Relaxed structures from a DFT study of the fcc Rh(111) / MnP-type NiSi(010) junction

They can include metastable forms and reference structures, such as a clean host or a free molecule. Learned potentials proposed many of the starting structures, and made any amorphous part.

One of the parted halves (115 Rh atoms, net moment 18 μB), relaxed in r2SCAN with the first 46 atoms held:
115
Lattice="11.6777 0 0 -0.8837 12.2543 0 0 0 35" pbc="T T F"
Rh 8.601 0.348 6.5
Rh 3.993 0.881 6.5
Rh 11.063 1.414 6.5
Rh 6.455 1.947 6.5
Rh 1.847 2.48 6.5
Rh 8.916 3.012 6.5
Rh 4.308 3.545 6.5
Rh 11.378 4.078 6.5
Rh 6.77 4.611 6.5
Rh 2.162 5.144 6.5
Rh 9.232 5.676 6.5
Rh 4.624 6.209 6.5
Rh 0.016 6.742 6.5
Rh 7.086 7.275 6.5
Rh 2.478 7.808 6.5
Rh 9.548 8.34 6.5
Rh 4.94 8.873 6.5
Rh 0.332 9.406 6.5
Rh 7.401 9.939 6.5
Rh 2.793 10.472 6.5
Rh 9.863 11.004 6.5
Rh 5.255 11.537 6.5
Rh 0.647 12.07 6.5
Rh 10.138 0.172 8.698
Rh 5.53 0.705 8.698
Rh 0.922 1.238 8.698
Rh 7.992 1.771 8.698
Rh 3.384 2.303 8.698
Rh 10.453 2.836 8.698
Rh 5.845 3.369 8.698
Rh 1.237 3.902 8.698
Rh 8.307 4.435 8.698
Rh 3.699 4.967 8.698
Rh 10.769 5.5 8.698
Rh 6.161 6.033 8.698
Rh 1.553 6.566 8.698
Rh 8.623 7.099 8.698
Rh 4.015 7.631 8.698
Rh 11.085 8.164 8.698
Rh 6.477 8.697 8.698
Rh 1.869 9.23 8.698
Rh 8.938 9.763 8.698
Rh 4.33 10.295 8.698
Rh -0.278 10.828 8.698
Rh 6.792 11.361 8.698
Rh 2.184 11.894 8.698
Rh 7.067 0.529 10.886
Rh 2.459 1.062 10.886
Rh 9.529 1.595 10.886
Rh 4.921 2.128 10.886
Rh 0.313 2.661 10.886
Rh 7.383 3.193 10.886
Rh 2.775 3.726 10.886
Rh 9.845 4.259 10.886
Rh 5.237 4.792 10.886
Rh 0.629 5.324 10.886
Rh 7.699 5.857 10.886
Rh 3.091 6.39 10.886
Rh 10.16 6.923 10.886
Rh 5.552 7.456 10.886
Rh 0.944 7.989 10.886
Rh 8.014 8.521 10.886
Rh 3.406 9.054 10.886
Rh 10.476 9.587 10.886
Rh 5.868 10.12 10.886
Rh 1.26 10.653 10.886
Rh 8.33 11.185 10.886
Rh 3.722 11.718 10.886
Rh 10.792 12.251 10.886
Rh 8.605 0.354 13.078
Rh 3.998 0.886 13.079
Rh 11.067 1.42 13.078
Rh 6.459 1.952 13.078
Rh 1.852 2.485 13.078
Rh 8.921 3.017 13.079
Rh 4.313 3.55 13.078
Rh -0.295 4.083 13.078
Rh 6.775 4.616 13.078
Rh 2.167 5.149 13.078
Rh 9.237 5.682 13.078
Rh 4.629 6.215 13.078
Rh 0.021 6.747 13.078
Rh 7.091 7.28 13.078
Rh 2.482 7.813 13.078
Rh 9.552 8.346 13.078
Rh 4.944 8.878 13.078
Rh 0.336 9.411 13.078
Rh 7.406 9.944 13.078
Rh 2.798 10.476 13.078
Rh 9.868 11.01 13.078
Rh 5.26 11.542 13.078
Rh 0.652 12.075 13.078
Rh 10.143 0.177 15.236
Rh 5.536 0.709 15.236
Rh 0.928 1.242 15.236
Rh 7.997 1.774 15.236
Rh 3.389 2.307 15.236
Rh 10.459 2.841 15.236
Rh 5.851 3.374 15.235
Rh 1.243 3.907 15.236
Rh 8.313 4.439 15.235
Rh 3.705 4.972 15.236
Rh 10.774 5.504 15.235
Rh 6.167 6.037 15.235
Rh 1.559 6.57 15.236
Rh 8.629 7.103 15.235
Rh 4.021 7.636 15.236
Rh -0.588 8.169 15.235
Rh 6.482 8.702 15.236
Rh 1.874 9.234 15.235
Rh 8.944 9.767 15.235
Rh 4.336 10.299 15.236
Rh -0.272 10.832 15.236
Rh 6.798 11.365 15.235
Rh 2.19 11.898 15.235

One of the parted halves (70 Ni and 70 Si atoms), relaxed in r2SCAN with the first 60 atoms held:
140
Lattice="11.6777 0 0 -0.8837 12.2543 0 0 0 35" pbc="T T F"
Si 10.067 1.299 24.087
Ni 2.137 1.613 24.087
Si 6.917 1.716 24.087
Ni 4.712 2.242 24.087
Si 2.884 3.75 24.087
Ni 6.631 4.064 24.087
Si -0.266 4.167 24.087
Ni 9.206 4.693 24.087
Si 7.378 6.2 24.087
Ni 11.126 6.515 24.087
Si 4.228 6.618 24.087
Ni 2.023 7.144 24.087
Si 0.195 8.651 24.087
Ni 3.942 8.966 24.087
Si 8.723 9.069 24.087
Ni 6.517 9.595 24.087
Si 4.689 11.102 24.087
Ni 8.437 11.417 24.087
Si 1.539 11.52 24.087
Ni -0.666 12.046 24.087
Ni 5.795 0.425 25.753
Si 3.59 0.951 25.753
Ni 8.37 1.054 25.753
Si 0.44 1.369 25.753
Ni 10.289 2.876 25.753
Si 8.084 3.402 25.753
Ni 1.187 3.505 25.753
Si 4.934 3.82 25.753
Ni 3.106 5.327 25.753
Si 0.901 5.853 25.753
Ni 5.681 5.956 25.753
Si 9.429 6.271 25.753
Ni 7.6 7.778 25.753
Si 5.395 8.304 25.753
Ni 10.175 8.407 25.753
Si 2.245 8.722 25.753
Ni 0.417 10.229 25.753
Si 9.89 10.755 25.753
Ni 2.992 10.858 25.753
Si 6.74 11.172 25.753
Si 10.067 1.299 27.419
Ni 2.137 1.613 27.419
Si 6.917 1.716 27.419
Ni 4.712 2.242 27.419
Si 2.884 3.75 27.419
Ni 6.631 4.064 27.419
Si -0.266 4.167 27.419
Ni 9.206 4.693 27.419
Si 7.378 6.2 27.419
Ni 11.126 6.515 27.419
Si 4.228 6.618 27.419
Ni 2.023 7.144 27.419
Si 0.195 8.651 27.419
Ni 3.942 8.966 27.419
Si 8.723 9.069 27.419
Ni 6.517 9.595 27.419
Si 4.689 11.102 27.419
Ni 8.437 11.417 27.419
Si 1.539 11.52 27.419
Ni -0.666 12.046 27.419
Si 10.127 1.239 17.508
Si 6.891 1.797 17.51
Si 2.944 3.684 17.508
Si -0.289 4.243 17.507
Si 7.442 6.126 17.511
Si 4.199 6.7 17.512
Si 0.251 8.579 17.508
Si 8.697 9.158 17.51
Si 4.75 11.035 17.51
Si 1.508 11.607 17.512
Ni 2.114 1.6 17.593
Ni 4.687 2.235 17.591
Ni 6.612 4.044 17.593
Ni 9.185 4.678 17.591
Ni 11.108 6.492 17.591
Ni 1.996 7.133 17.591
Ni 3.924 8.948 17.594
Ni 6.494 9.589 17.592
Ni 8.418 11.405 17.594
Ni -0.694 12.041 17.591
Ni 5.798 0.413 19.111
Si 3.604 0.957 19.109
Ni 8.363 1.065 19.111
Si 0.45 1.38 19.112
Ni 10.294 2.864 19.116
Si 8.099 3.405 19.112
Ni 1.18 3.515 19.112
Si 4.947 3.83 19.11
Ni 3.109 5.314 19.112
Si 0.915 5.855 19.112
Ni 5.675 5.965 19.108
Si 9.444 6.278 19.108
Ni 7.607 7.764 19.106
Si 5.413 8.306 19.108
Ni 10.168 8.416 19.109
Si 2.256 8.732 19.107
Ni 0.42 10.215 19.108
Si 9.905 10.759 19.11
Ni 2.983 10.868 19.106
Si 6.752 11.185 19.11
Si 10.074 1.291 20.759
Ni 2.136 1.613 20.799
Si 6.916 1.725 20.757
Ni 4.711 2.241 20.797
Si 2.891 3.742 20.758
Ni 6.63 4.065 20.798
Si -0.267 4.177 20.759
Ni 9.206 4.692 20.798
Si 7.385 6.194 20.756
Ni 11.124 6.516 20.799
Si 4.228 6.626 20.756
Ni 2.023 7.143 20.795
Si 0.201 8.645 20.756
Ni 3.941 8.966 20.795
Si 8.721 9.077 20.757
Ni 6.517 9.593 20.796
Si 4.695 11.095 20.756
Ni 8.435 11.416 20.797
Si 1.538 11.528 20.756
Ni -0.666 12.043 20.797
Ni 5.805 0.427 22.424
Si 3.595 0.94 22.438
Ni 8.377 1.06 22.425
Si 0.434 1.378 22.438
Ni 10.3 2.878 22.425
Si 8.089 3.391 22.438
Ni 1.194 3.511 22.426
Si 4.928 3.829 22.438
Ni 3.117 5.33 22.424
Si 0.907 5.843 22.438
Ni 5.688 5.962 22.424
Si 9.422 6.28 22.438
Ni 7.61 7.78 22.424
Si 5.4 8.294 22.437
Ni 10.182 8.413 22.424
Si 2.24 8.73 22.437
Ni 0.427 10.231 22.424
Si 9.895 10.743 22.438
Ni 2.999 10.863 22.424
Si 6.733 11.181 22.437
